Relaxed point defects in Mo3Si4 (I4/mmm)

Each is one defect in a periodic cell, named by the atoms that it adds and removes. Nearby atoms may have rearranged, and its site needn't be the most stable one. Unless it was free, the lattice is the bulk crystal's, which may come from another functional.

Cu in place of one Mo atom (CuMo26Si36), relaxed in r2SCAN:
63
Lattice="9.5514 0 0 -4.7757 -4.7757 9.4487 0 -19.1028 18.8973" pbc="T T T"
Mo 0.004 -3.183 5.536
Mo 3.198 -3.191 5.556
Mo 6.362 -3.191 5.556
Si -1.583 -4.773 6.794
Si 1.591 -4.773 6.794
Si 4.78 -4.773 6.801
Si 0.004 -6.367 8.135
Si 3.191 -6.362 8.152
Si 6.368 -6.362 8.152
Mo 1.591 -7.962 9.435
Mo 7.968 -7.962 9.435
Mo 4.78 -7.96 9.451
Si 3.187 -9.549 10.747
Si 6.372 -9.549 10.747
Si 0.004 -6.366 10.747
Si 0.004 -9.549 10.754
Si -3.182 -6.363 10.755
Si 3.19 -6.363 10.755
Si 1.61 -11.156 12.117
Si 7.949 -11.155 12.117
Si 4.779 -11.149 12.115
Si -1.602 -7.943 12.117
Si 1.61 -7.943 12.117
Si 4.779 -7.95 12.116
Mo 0.004 -12.723 13.338
Mo 3.185 -12.73 13.347
Mo 6.374 -12.73 13.347
Mo -3.17 -9.549 13.338
Mo 0.004 -9.549 13.344
Mo 3.178 -9.549 13.338
Mo 1.595 -14.325 14.985
Mo 7.965 -14.325 14.984
Mo -1.578 -11.131 15.005
Mo 1.586 -11.131 15.005
Mo 4.78 -11.14 14.984
Cu 4.779 -14.325 15.169
Si 0.004 -15.912 16.243
Si 3.18 -15.925 16.215
Si 6.38 -15.925 16.215
Si -3.171 -12.725 16.215
Si 0.004 -12.738 16.243
Si 3.179 -12.725 16.215
Si 1.593 -17.512 17.601
Si 4.78 -17.506 17.583
Si 7.967 -17.512 17.601
Si -1.59 -14.325 17.583
Si 1.598 -14.325 17.583
Si 4.78 -14.325 17.636
Mo 0.004 -19.101 18.899
Mo 3.191 -19.101 18.899
Mo 6.368 -19.101 18.899
Mo 0.004 -15.914 18.899
Mo 3.193 -15.912 18.884
Mo 6.367 -15.912 18.884
Si -1.586 -17.511 20.204
Si 1.594 -17.511 20.204
Si 4.78 -17.508 20.195
Si 0.004 -19.101 21.571
Si 3.18 -19.101 21.564
Si 6.379 -19.101 21.564
Mo -1.591 -20.695 22.796
Mo 1.598 -20.695 22.796
Mo 4.78 -20.702 22.787

Cu in place of one Si atom (CuMo27Si35), relaxed in r2SCAN:
63
Lattice="9.5514 0 0 -4.7757 -4.7757 9.4487 0 -19.1028 18.8973" pbc="T T T"
Mo 0 0 0.001
Mo 0 -3.185 5.543
Mo 3.179 -3.179 5.541
Mo 6.372 -3.179 5.541
Si -1.584 -4.776 6.796
Si 1.584 -4.776 6.796
Si 4.776 -4.776 6.784
Si 3.18 -6.372 8.14
Si 6.372 -6.372 8.14
Si 0 -6.402 8.156
Mo 4.776 -7.96 9.452
Mo -1.631 -7.92 9.482
Mo 1.631 -7.92 9.482
Si 0 -9.551 10.646
Si 3.183 -9.551 10.756
Si 6.368 -9.551 10.756
Si -3.18 -6.371 10.754
Si 0 -6.368 10.756
Si 3.18 -6.371 10.754
Si 1.582 -11.134 12.096
Si 4.776 -11.14 12.109
Si 7.969 -11.134 12.096
Si -1.582 -7.969 12.096
Si 1.582 -7.969 12.096
Si 4.776 -7.963 12.109
Mo 0 -12.732 13.361
Mo 3.182 -12.734 13.357
Mo 6.369 -12.734 13.357
Mo -3.181 -9.551 13.361
Mo 0 -9.551 13.353
Mo 3.181 -9.551 13.361
Mo 4.776 -14.327 14.868
Mo 1.591 -14.327 14.991
Mo 7.961 -14.327 14.991
Mo -1.597 -11.148 14.99
Mo 1.597 -11.148 14.99
Mo 4.776 -11.142 14.991
Si 0 -15.912 16.245
Si 0 -12.743 16.245
Si 3.24 -15.863 16.27
Si 6.312 -15.863 16.27
Si -3.24 -12.791 16.27
Si 3.24 -12.791 16.27
Cu 4.776 -14.327 17.511
Si 1.596 -17.507 17.589
Si 4.776 -17.476 17.605
Si 7.955 -17.507 17.589
Si -1.626 -14.327 17.605
Si 1.626 -14.327 17.605
Mo 3.184 -19.103 18.9
Mo 6.367 -19.103 18.9
Mo -3.145 -15.958 18.931
Mo 3.145 -15.958 18.931
Mo 0 -15.918 18.9
Si -1.595 -17.507 20.202
Si 1.595 -17.507 20.202
Si 4.776 -17.51 20.204
Si 0 -19.103 21.538
Si 3.187 -19.103 21.558
Si 6.364 -19.103 21.558
Mo -1.593 -20.696 22.806
Mo 1.593 -20.696 22.806
Mo 4.776 -20.698 22.81

Ag in place of one Mo atom (AgMo26Si36), relaxed in r2SCAN:
63
Lattice="9.5514 0 0 -4.7757 -4.7757 9.4487 0 -19.1028 18.8973" pbc="T T T"
Mo 0 -3.18 5.534
Mo 3.197 -3.197 5.553
Mo 6.354 -3.197 5.553
Si -1.581 -4.776 6.788
Si 1.581 -4.776 6.788
Si 4.776 -4.776 6.794
Si 0 -6.371 8.135
Si 3.198 -6.353 8.156
Si 6.353 -6.353 8.156
Mo 1.591 -7.961 9.438
Mo 4.776 -7.963 9.446
Mo 7.961 -7.961 9.438
Mo -4.776 -4.776 9.448
Mo -1.589 -4.776 9.446
Mo 1.589 -4.776 9.446
Si 3.186 -9.551 10.745
Si 6.365 -9.551 10.745
Si 0 -6.365 10.745
Si 0 -9.551 10.76
Si -3.184 -6.368 10.751
Si 3.184 -6.368 10.751
Si 1.602 -11.153 12.11
Si 7.949 -11.153 12.11
Si 4.776 -11.148 12.11
Si 4.776 -7.955 12.11
Si -1.602 -7.949 12.11
Si 1.602 -7.949 12.11
Mo 0 -12.725 13.335
Mo 3.171 -12.722 13.321
Mo 6.381 -12.722 13.321
Mo -3.174 -9.551 13.335
Mo 0 -9.551 13.335
Mo 3.174 -9.551 13.335
Mo 1.595 -14.327 14.983
Mo 7.956 -14.327 14.983
Mo -1.578 -11.13 15.002
Mo 1.578 -11.13 15.002
Mo 4.776 -11.147 14.983
Ag 4.776 -14.327 15.136
Si 3.125 -15.978 16.248
Si 6.427 -15.978 16.248
Si 0 -15.908 16.237
Si -3.125 -12.676 16.248
Si 0 -12.746 16.237
Si 3.125 -12.676 16.248
Si 1.577 -17.525 17.605
Si 4.776 -17.508 17.584
Si 7.974 -17.525 17.605
Si -1.595 -14.327 17.584
Si 1.595 -14.327 17.584
Si 4.776 -14.327 17.694
Mo 0 -15.916 18.895
Mo 3.185 -15.918 18.886
Mo 6.366 -15.918 18.886
Si -1.592 -17.511 20.2
Si 1.592 -17.511 20.2
Si 4.776 -17.513 20.194
Si 0 -19.103 21.553
Si 3.179 -19.103 21.558
Si 6.372 -19.103 21.558
Mo -1.605 -20.708 22.77
Mo 1.605 -20.708 22.77
Mo 4.776 -20.705 22.784

Ag in place of one Si atom (AgMo27Si35), relaxed in r2SCAN:
63
Lattice="9.5514 0 0 -4.7757 -4.7757 9.4487 0 -19.1028 18.8973" pbc="T T T"
Mo 0 -3.2 5.544
Mo 3.19 -3.19 5.552
Mo 6.361 -3.19 5.552
Si -1.594 -4.776 6.795
Si 1.594 -4.776 6.795
Si 4.776 -4.776 6.801
Si 0 -6.366 8.144
Si 3.185 -6.366 8.146
Si 6.366 -6.366 8.146
Mo 4.776 -4.776 9.35
Mo 1.589 -7.962 9.437
Mo 4.776 -7.97 9.444
Mo 7.962 -7.962 9.437
Mo -1.582 -4.776 9.444
Mo 1.582 -4.776 9.444
Si 0 -9.551 10.735
Si 3.195 -9.551 10.752
Si 6.357 -9.551 10.752
Si -3.194 -6.358 10.75
Si 0 -6.357 10.752
Si 3.194 -6.358 10.75
Si 4.776 -11.172 12.124
Si 1.582 -11.133 12.091
Si 7.97 -11.133 12.091
Si -1.582 -7.97 12.091
Si 1.582 -7.97 12.091
Si 4.776 -7.93 12.124
Mo 0 -12.727 13.351
Mo 3.116 -12.667 13.405
Mo 6.436 -12.667 13.405
Mo -3.176 -9.551 13.351
Mo 0 -9.551 13.354
Mo 3.176 -9.551 13.351
Mo 1.576 -14.327 14.993
Mo 4.776 -14.327 14.971
Mo 7.975 -14.327 14.993
Mo -1.586 -11.137 15.001
Mo 1.586 -11.137 15.001
Mo 4.776 -11.128 14.993
Si 0 -15.921 16.244
Si 3.189 -15.914 16.231
Si 6.362 -15.914 16.231
Si -3.189 -12.74 16.231
Si 0 -12.733 16.244
Si 3.189 -12.74 16.231
Si 1.591 -17.512 17.595
Si 4.776 -17.512 17.593
Si 7.961 -17.512 17.595
Si -1.59 -14.327 17.593
Si 1.59 -14.327 17.593
Si 4.776 -14.327 17.585
Mo 0 -15.909 18.893
Mo 3.187 -15.916 18.886
Mo 6.365 -15.916 18.886
Si -1.582 -17.521 20.199
Si 1.582 -17.521 20.199
Si 4.776 -17.522 20.201
Ag 0 -19.103 21.541
Si 3.155 -19.103 21.573
Si 6.397 -19.103 21.573
Mo 4.776 -20.702 22.799
Mo -1.66 -20.763 22.854
Mo 1.66 -20.763 22.854

Li in place of one Mo atom (LiMo26Si36), relaxed in r2SCAN:
63
Lattice="9.5514 0 0 -4.7757 -4.7757 9.4487 0 -19.1028 18.8973" pbc="T T T"
Mo 0 -3.195 5.534
Mo 3.198 -3.198 5.557
Mo 6.353 -3.198 5.557
Si -1.593 -4.776 6.802
Si 1.593 -4.776 6.802
Si 4.776 -4.776 6.818
Si 0 -6.368 8.137
Si 3.18 -6.372 8.155
Si 6.372 -6.372 8.155
Mo 1.587 -7.965 9.435
Mo 7.965 -7.965 9.435
Mo 4.776 -7.962 9.455
Si 0 -9.551 10.744
Si 3.183 -9.551 10.749
Si 6.368 -9.551 10.749
Si 0 -6.368 10.749
Si -3.187 -6.364 10.761
Si 3.187 -6.364 10.761
Si 1.608 -11.159 12.116
Si 4.776 -11.152 12.12
Si 7.944 -11.159 12.116
Si 4.776 -7.951 12.12
Si -1.608 -7.944 12.116
Si 1.608 -7.944 12.116
Mo 0 -12.723 13.344
Mo -3.172 -9.551 13.344
Mo 3.172 -9.551 13.344
Mo 3.161 -12.713 13.355
Mo 6.39 -12.713 13.355
Mo 0 -9.551 13.355
Li 4.776 -14.327 14.933
Mo 1.581 -14.327 14.983
Mo 7.971 -14.327 14.983
Mo -1.577 -11.129 15.006
Mo 1.577 -11.129 15.006
Mo 4.776 -11.132 14.983
Si 3.189 -15.914 16.205
Si 6.363 -15.914 16.205
Si -3.189 -12.74 16.205
Si 3.189 -12.74 16.205
Si 0 -15.92 16.251
Si 0 -12.734 16.251
Si 1.596 -17.507 17.603
Si 4.776 -17.51 17.586
Si 7.955 -17.507 17.603
Si -1.593 -14.327 17.586
Si 1.593 -14.327 17.586
Si 4.776 -14.327 17.591
Mo 0 -19.103 18.912
Mo 3.186 -19.103 18.904
Mo 6.365 -19.103 18.904
Mo 0 -15.917 18.904
Mo 3.189 -15.914 18.883
Mo 6.362 -15.914 18.883
Si -1.588 -17.514 20.21
Si 1.588 -17.514 20.21
Si 4.776 -17.51 20.198
Si 0 -19.103 21.606
Si 3.175 -19.103 21.569
Si 6.376 -19.103 21.569
Mo -1.614 -20.717 22.804
Mo 1.614 -20.717 22.804
Mo 4.776 -20.707 22.792

Li in place of one Si atom (LiMo27Si35), relaxed in r2SCAN:
63
Lattice="9.5514 0 0 -4.7757 -4.7757 9.4487 0 -19.1028 18.8973" pbc="T T T"
Mo 0.004 -3.184 5.539
Mo 3.184 -3.178 5.545
Mo 6.375 -3.178 5.545
Si -1.577 -4.773 6.803
Si 1.585 -4.773 6.803
Si 4.78 -4.773 6.787
Si 3.185 -6.368 8.143
Si 6.374 -6.368 8.143
Si 0.004 -6.422 8.157
Mo 4.78 -7.963 9.448
Mo -1.628 -7.917 9.491
Mo 1.636 -7.917 9.491
Si 0.004 -9.549 10.668
Si -3.172 -6.374 10.748
Si 3.179 -6.374 10.748
Si 3.186 -9.549 10.758
Si 6.373 -9.549 10.758
Si 0.004 -6.367 10.758
Si 1.588 -11.133 12.099
Si 4.78 -11.14 12.105
Si 7.972 -11.133 12.099
Si -1.58 -7.965 12.099
Si 1.588 -7.965 12.099
Si 4.78 -7.959 12.105
Mo 0.004 -9.549 13.346
Mo 0.004 -12.735 13.366
Mo 3.184 -12.729 13.356
Mo 6.375 -12.729 13.356
Mo -3.181 -9.549 13.366
Mo 3.189 -9.549 13.366
Mo 4.78 -14.325 14.872
Mo 1.594 -14.325 14.988
Mo 7.966 -14.325 14.988
Mo -1.591 -11.144 14.993
Mo 1.599 -11.145 14.993
Mo 4.78 -11.139 14.988
Si 0.004 -15.906 16.252
Si 3.228 -15.876 16.252
Si 6.331 -15.876 16.252
Si -3.22 -12.774 16.252
Si 3.228 -12.773 16.252
Si 0.004 -12.744 16.252
Si 1.598 -17.506 17.591
Si 4.78 -17.452 17.606
Si 7.961 -17.506 17.591
Si -1.644 -14.325 17.606
Si 1.652 -14.325 17.606
Li 4.78 -14.325 17.591
Mo 0.004 -19.1 18.901
Mo 3.193 -19.101 18.897
Mo 6.366 -19.101 18.897
Mo -3.139 -15.957 18.94
Mo 3.147 -15.957 18.94
Mo 0.004 -15.911 18.897
Si -1.596 -17.5 20.197
Si 1.604 -17.5 20.197
Si 4.78 -17.507 20.206
Si 0.004 -19.101 21.54
Si 3.189 -19.101 21.554
Si 6.37 -19.101 21.554
Mo -1.592 -20.696 22.805
Mo 1.6 -20.696 22.805
Mo 4.78 -20.691 22.815

Ca in place of one Mo atom (CaMo26Si36), relaxed in r2SCAN:
63
Lattice="9.5514 0 0 -4.7757 -4.7757 9.4487 0 -19.1028 18.8973" pbc="T T T"
Mo 0.004 -3.215 5.543
Mo 3.208 -3.202 5.557
Mo 6.351 -3.202 5.557
Si -1.591 -4.773 6.81
Si 1.599 -4.773 6.81
Si 4.78 -4.773 6.819
Si 0.004 -6.366 8.147
Si 3.191 -6.362 8.166
Si 6.368 -6.362 8.166
Mo -1.588 -7.957 9.447
Mo 1.596 -7.957 9.447
Mo 4.78 -7.959 9.457
Si 0.004 -9.549 10.742
Si 3.192 -9.549 10.755
Si 6.368 -9.549 10.755
Si -3.172 -6.374 10.754
Si 0.004 -6.362 10.755
Si 3.179 -6.374 10.754
Si 1.603 -11.148 12.11
Si 4.78 -11.144 12.117
Si 7.956 -11.148 12.11
Si 4.78 -7.954 12.117
Si -1.595 -7.95 12.11
Si 1.603 -7.95 12.11
Mo 3.132 -12.677 13.317
Mo 6.427 -12.677 13.317
Mo 0.004 -12.721 13.351
Mo -3.168 -9.549 13.351
Mo 0.004 -9.549 13.355
Mo 3.176 -9.549 13.351
Ca 4.78 -14.325 14.813
Mo 1.563 -14.325 14.992
Mo 7.997 -14.325 14.992
Mo -1.567 -11.12 15.005
Mo 1.576 -11.121 15.005
Mo 4.78 -11.108 14.992
Si 3.138 -15.966 16.258
Si 6.422 -15.967 16.258
Si 0.004 -15.92 16.259
Si -3.129 -12.683 16.258
Si 0.004 -12.73 16.259
Si 3.138 -12.683 16.258
Si 1.592 -17.512 17.614
Si 4.779 -17.509 17.596
Si 7.967 -17.512 17.614
Si -1.588 -14.325 17.596
Si 1.596 -14.325 17.596
Si 4.779 -14.325 17.616
Mo 0.004 -19.1 18.922
Mo 3.19 -19.101 18.906
Mo 6.37 -19.101 18.906
Mo -3.18 -15.917 18.895
Mo 0.004 -15.915 18.906
Mo 3.188 -15.917 18.896
Si -1.597 -17.5 20.203
Si 1.604 -17.501 20.203
Si 4.779 -17.513 20.204
Si 0.004 -19.101 21.521
Si 3.185 -19.1 21.566
Si 6.374 -19.1 21.566
Mo -1.644 -20.748 22.766
Mo 1.652 -20.748 22.766
Mo 4.78 -20.704 22.8

Ca in place of one Si atom (CaMo27Si35), relaxed in r2SCAN:
63
Lattice="9.5514 0 0 -4.7757 -4.7757 9.4487 0 -19.1028 18.8973" pbc="T T T"
Mo 3.204 -3.204 5.539
Mo 6.347 -3.204 5.539
Mo 0 -3.191 5.558
Si -1.582 -4.776 6.809
Si 1.582 -4.776 6.809
Si 4.776 -4.776 6.801
Si 0 -6.417 8.165
Si 3.198 -6.353 8.155
Si 6.353 -6.353 8.155
Mo 4.776 -7.965 9.448
Mo -1.586 -4.776 9.448
Mo 1.586 -4.776 9.448
Mo -1.658 -7.893 9.53
Mo 1.658 -7.893 9.53
Si 0 -9.551 10.766
Si 3.193 -9.551 10.772
Si 6.359 -9.551 10.772
Si -3.182 -6.369 10.757
Si 0 -6.359 10.772
Si 3.182 -6.369 10.757
Si 1.595 -11.146 12.113
Si 4.776 -11.143 12.109
Si 7.957 -11.146 12.113
Si -1.595 -7.957 12.113
Si 1.595 -7.957 12.113
Si 4.776 -7.96 12.109
Mo 3.179 -12.731 13.336
Mo 6.372 -12.731 13.336
Mo 0 -9.551 13.322
Mo 0 -12.746 13.367
Mo -3.195 -9.551 13.367
Mo 3.195 -9.551 13.367
Mo 4.776 -14.327 14.759
Mo 1.585 -14.327 15.006
Mo 7.966 -14.327 15.006
Mo -1.571 -11.123 14.988
Mo 1.571 -11.123 14.988
Mo 4.776 -11.136 15.006
Si 3.1 -16.002 16.165
Si 6.451 -16.002 16.165
Si -3.1 -12.652 16.165
Si 3.1 -12.652 16.165
Si 0 -15.909 16.258
Si 0 -12.745 16.258
Ca 4.776 -14.327 17.481
Si 1.577 -17.526 17.604
Si 4.776 -17.461 17.614
Si 7.974 -17.526 17.604
Si -1.642 -14.327 17.614
Si 1.642 -14.327 17.614
Mo 0 -19.103 18.909
Mo 0 -15.913 18.896
Mo -3.117 -15.985 18.979
Mo 3.117 -15.985 18.979
Si -1.594 -17.509 20.205
Si 1.594 -17.509 20.205
Si 4.776 -17.52 20.221
Si 0 -19.103 21.523
Si 3.184 -19.103 21.558
Si 6.367 -19.103 21.558
Mo -1.596 -20.699 22.785
Mo 1.596 -20.699 22.785
Mo 4.776 -20.684 22.816

In in place of one Mo atom (InMo26Si36), relaxed in r2SCAN:
63
Lattice="9.5514 0 0 -4.7757 -4.7757 9.4487 0 -19.1028 18.8973" pbc="T T T"
Mo 3.186 0 0.002
Mo 6.365 0 0.002
Mo 0 -3.201 5.557
Mo 3.205 -3.205 5.552
Mo 6.347 -3.205 5.552
Si -1.588 -4.776 6.799
Si 1.588 -4.776 6.799
Si 4.776 -4.776 6.796
Si 0 -6.368 8.138
Si 3.205 -6.346 8.165
Si 6.346 -6.346 8.165
Mo 1.591 -7.961 9.431
Mo 7.961 -7.961 9.431
Mo 4.776 -7.962 9.45
Si 3.187 -9.551 10.746
Si 6.364 -9.551 10.746
Si -3.176 -6.375 10.75
Si 0 -6.364 10.746
Si 3.176 -6.375 10.75
Si 0 -9.551 10.757
Si 1.603 -11.154 12.11
Si 7.949 -11.154 12.11
Si 4.776 -11.147 12.115
Si 4.776 -7.956 12.115
Si -1.603 -7.949 12.11
Si 1.603 -7.949 12.11
Mo 0 -12.724 13.333
Mo 3.158 -12.71 13.306
Mo 6.393 -12.71 13.306
Mo -3.172 -9.551 13.333
Mo 0 -9.551 13.33
Mo 3.172 -9.551 13.333
Mo 1.574 -14.327 15.005
In 4.776 -14.327 14.982
Mo 7.977 -14.327 15.005
Mo -1.571 -11.122 15
Mo 1.571 -11.122 15
Mo 4.776 -11.126 15.005
Si 0 -15.915 16.247
Si 0 -12.739 16.247
Si 3.082 -16.021 16.268
Si 6.47 -16.021 16.268
Si -3.082 -12.633 16.268
Si 3.082 -12.633 16.268
Si 1.57 -17.532 17.613
Si 4.776 -17.51 17.586
Si 7.981 -17.532 17.613
Si -1.592 -14.327 17.586
Si 1.592 -14.327 17.586
Si 4.776 -14.327 17.688
Mo 0 -19.103 18.901
Mo 0 -15.917 18.899
Mo 3.185 -15.918 18.879
Mo 6.366 -15.918 18.879
Si -1.599 -17.503 20.199
Si 1.599 -17.503 20.199
Si 4.776 -17.514 20.195
Si 0 -19.103 21.526
Si 3.18 -19.103 21.563
Si 6.371 -19.103 21.563
Mo -1.618 -20.72 22.755
Mo 1.618 -20.72 22.755
Mo 4.776 -20.706 22.782

In in place of one Si atom (InMo27Si35), relaxed in r2SCAN:
63
Lattice="9.5514 0 0 -4.7757 -4.7757 9.4487 0 -19.1028 18.8973" pbc="T T T"
Mo 0 -3.196 5.559
Mo 3.19 -3.19 5.56
Mo 6.361 -3.19 5.56
Si -1.591 -4.776 6.793
Si 1.591 -4.776 6.793
Si 4.776 -4.776 6.801
Si 0 -6.367 8.142
Si 3.185 -6.367 8.143
Si 6.367 -6.367 8.143
Mo 1.584 -7.967 9.435
Mo 4.776 -7.968 9.446
Mo 7.967 -7.967 9.435
Mo -1.583 -4.776 9.446
Mo 1.583 -4.776 9.446
Mo 4.776 -4.776 9.381
Si 0 -9.551 10.737
Si -3.139 -6.412 10.724
Si 3.139 -6.412 10.724
Si 3.191 -9.551 10.751
Si 6.36 -9.551 10.751
Si 0 -6.36 10.751
Si 4.776 -11.159 12.127
Si 1.573 -11.124 12.101
Si 7.978 -11.124 12.101
Si -1.573 -7.978 12.101
Si 1.573 -7.978 12.101
Si 4.776 -7.944 12.127
Mo 0 -12.726 13.345
Mo -3.174 -9.551 13.345
Mo 0 -9.551 13.348
Mo 3.174 -9.551 13.345
Mo 3.111 -12.663 13.397
Mo 6.44 -12.663 13.397
Mo 1.579 -14.327 15.008
Mo 4.776 -14.327 14.999
Mo 7.972 -14.327 15.008
Mo -1.586 -11.137 15.009
Mo 1.586 -11.137 15.009
Mo 4.776 -11.131 15.008
Si 0 -15.918 16.242
Si 3.186 -15.917 16.231
Si 6.366 -15.917 16.231
Si -3.186 -12.737 16.231
Si 0 -12.736 16.242
Si 3.186 -12.737 16.231
Si 1.591 -17.512 17.592
Si 4.776 -17.512 17.591
Si 7.96 -17.512 17.592
Si -1.591 -14.327 17.591
Si 1.591 -14.327 17.591
Si 4.776 -14.327 17.577
Mo 0 -15.91 18.895
Mo 3.191 -15.911 18.883
Mo 6.36 -15.911 18.883
Si -1.636 -17.466 20.173
Si 1.636 -17.466 20.173
Si 4.776 -17.518 20.2
In 0 -19.103 21.546
Si 3.169 -19.103 21.576
Si 6.383 -19.103 21.576
Mo -1.664 -20.767 22.845
Mo 1.664 -20.767 22.845
Mo 4.776 -20.704 22.794

Sb in place of one Mo atom (Mo26SbSi36), relaxed in r2SCAN:
63
Lattice="9.5514 0 0 -4.7757 -4.7757 9.4487 0 -19.1028 18.8973" pbc="T T T"
Mo 3.207 -3.207 5.548
Mo 6.344 -3.207 5.548
Mo 0 -3.231 5.585
Si -1.602 -4.776 6.808
Si 1.602 -4.776 6.808
Si 4.776 -4.776 6.793
Si 0 -6.36 8.14
Si 3.209 -6.343 8.166
Si 6.343 -6.343 8.166
Mo 1.589 -7.963 9.422
Mo 7.963 -7.963 9.422
Mo 4.776 -4.776 9.445
Mo 4.776 -7.96 9.454
Si 3.191 -9.551 10.744
Si 6.361 -9.551 10.744
Si -3.173 -6.379 10.746
Si 0 -6.361 10.744
Si 3.173 -6.379 10.746
Si 0 -9.551 10.761
Si 1.605 -11.156 12.111
Si 7.947 -11.156 12.111
Si 4.776 -11.147 12.12
Si 4.776 -7.955 12.12
Si -1.605 -7.947 12.111
Si 1.605 -7.947 12.111
Mo 0 -12.724 13.329
Mo 3.169 -12.72 13.301
Mo 6.382 -12.72 13.301
Mo -3.173 -9.551 13.329
Mo 0 -9.551 13.322
Mo 3.173 -9.551 13.329
Sb 4.776 -14.327 14.929
Mo 1.545 -14.327 15.034
Mo 8.006 -14.327 15.034
Mo -1.568 -11.12 14.997
Mo 1.568 -11.12 14.997
Mo 4.776 -11.097 15.034
Si 3.066 -16.037 16.271
Si 6.486 -16.037 16.271
Si 0 -15.929 16.256
Si 0 -12.725 16.256
Si -3.066 -12.617 16.271
Si 3.066 -12.617 16.271
Si 1.567 -17.536 17.615
Si 4.776 -17.519 17.589
Si 7.984 -17.536 17.615
Si -1.584 -14.327 17.589
Si 1.584 -14.327 17.589
Si 4.776 -14.327 17.687
Mo 3.184 -19.103 18.903
Mo 6.367 -19.103 18.903
Mo 0 -15.919 18.903
Mo 3.187 -15.916 18.87
Mo 6.365 -15.916 18.87
Si -1.603 -17.5 20.195
Si 1.603 -17.5 20.195
Si 4.776 -17.518 20.193
Si 0 -19.103 21.485
Si 3.18 -19.103 21.569
Si 6.372 -19.103 21.569
Mo -1.607 -20.709 22.75
Mo 1.607 -20.709 22.75
Mo 4.776 -20.706 22.778

Sb in place of one Si atom (Mo27SbSi35), relaxed in r2SCAN:
63
Lattice="9.5514 0 0 -4.7757 -4.7757 9.4487 0 -19.1028 18.8973" pbc="T T T"
Mo 0.004 -3.189 5.568
Mo 3.194 -3.188 5.575
Mo 6.366 -3.188 5.575
Si -1.588 -4.773 6.79
Si 1.595 -4.773 6.789
Si 4.78 -4.774 6.795
Si 0.004 -6.364 8.144
Si 3.188 -6.365 8.146
Si 6.372 -6.365 8.146
Mo 1.586 -7.967 9.438
Mo 7.973 -7.967 9.438
Mo 4.78 -4.773 9.421
Mo 4.78 -7.96 9.454
Si 0.004 -9.549 10.744
Si 3.185 -9.549 10.749
Si 6.375 -9.549 10.749
Si -3.11 -6.436 10.72
Si 0.004 -6.368 10.749
Si 3.117 -6.436 10.72
Si 1.576 -11.121 12.114
Si 4.78 -11.122 12.124
Si 7.984 -11.121 12.114
Si -1.568 -7.977 12.114
Si 1.575 -7.978 12.114
Si 4.78 -7.977 12.124
Mo 0.004 -12.724 13.339
Mo -3.171 -9.549 13.339
Mo 0.004 -9.549 13.346
Mo 3.179 -9.549 13.339
Mo 3.135 -12.68 13.361
Mo 6.424 -12.68 13.361
Mo 1.589 -14.325 15.017
Mo 4.78 -14.325 15.038
Mo 7.97 -14.325 15.017
Mo -1.582 -11.135 15.024
Mo 1.59 -11.135 15.024
Mo 4.78 -11.134 15.017
Si 0.004 -15.916 16.238
Si 3.188 -15.917 16.233
Si 6.372 -15.917 16.233
Si -3.18 -12.733 16.232
Si 0.004 -12.733 16.238
Si 3.188 -12.733 16.233
Si 1.596 -17.509 17.595
Si 4.78 -17.51 17.593
Si 7.963 -17.509 17.595
Si -1.587 -14.325 17.593
Si 1.594 -14.325 17.593
Si 4.78 -14.325 17.582
Mo 3.191 -19.1 18.903
Mo 6.369 -19.1 18.903
Mo 0.004 -15.914 18.903
Mo 3.198 -15.907 18.886
Mo 6.362 -15.907 18.886
Si 4.779 -17.506 20.198
Si -1.659 -17.438 20.168
Si 1.666 -17.438 20.168
Sb 0.004 -19.101 21.558
Si 3.207 -19.1 21.573
Si 6.352 -19.1 21.572
Mo -1.641 -20.745 22.81
Mo 1.649 -20.745 22.81
Mo 4.78 -20.701 22.787

Bi in place of one Mo atom (BiMo26Si36), relaxed in r2SCAN:
63
Lattice="9.5514 0 0 -4.7757 -4.7757 9.4487 0 -19.1028 18.8973" pbc="T T T"
Mo 0 0 0
Mo 3.214 -3.214 5.545
Mo 6.338 -3.214 5.545
Mo 0 -3.239 5.578
Si -1.603 -4.776 6.807
Si 1.603 -4.776 6.807
Si 4.776 -4.776 6.793
Si 0 -6.36 8.137
Si 3.217 -6.334 8.171
Si 6.334 -6.334 8.171
Mo 1.591 -7.96 9.421
Mo 7.96 -7.96 9.421
Mo 4.776 -7.96 9.453
Si 3.192 -9.551 10.742
Si 6.359 -9.551 10.742
Si -3.171 -6.38 10.746
Si 0 -6.359 10.742
Si 3.171 -6.38 10.746
Si 0 -9.551 10.77
Si 1.604 -11.155 12.105
Si 7.948 -11.155 12.105
Si 4.776 -11.146 12.118
Si 4.776 -7.957 12.118
Si -1.604 -7.948 12.105
Si 1.604 -7.948 12.105
Mo 0 -12.722 13.326
Mo 3.156 -12.708 13.286
Mo 6.395 -12.708 13.286
Mo -3.17 -9.551 13.326
Mo 0 -9.551 13.318
Mo 3.17 -9.551 13.326
Mo 1.537 -14.327 15.027
Bi 4.776 -14.327 14.977
Mo 8.015 -14.327 15.027
Mo -1.562 -11.113 14.993
Mo 1.562 -11.113 14.993
Mo 4.776 -11.088 15.027
Si 3.033 -16.069 16.286
Si 6.518 -16.069 16.286
Si 0 -15.93 16.256
Si 0 -12.724 16.256
Si -3.033 -12.585 16.286
Si 3.033 -12.585 16.286
Si 1.559 -17.544 17.62
Si 4.776 -17.518 17.585
Si 7.993 -17.544 17.62
Si -1.585 -14.327 17.585
Si 1.585 -14.327 17.585
Si 4.776 -14.327 17.741
Mo 3.184 -19.103 18.902
Mo 6.367 -19.103 18.902
Mo 0 -15.919 18.902
Mo 3.184 -15.919 18.87
Mo 6.367 -15.919 18.87
Si -1.604 -17.498 20.195
Si 1.604 -17.498 20.195
Si 4.776 -17.52 20.191
Si 0 -19.103 21.478
Si 3.181 -19.103 21.566
Si 6.37 -19.103 21.566
Mo -1.619 -20.722 22.735
Mo 1.619 -20.722 22.735
Mo 4.776 -20.708 22.775
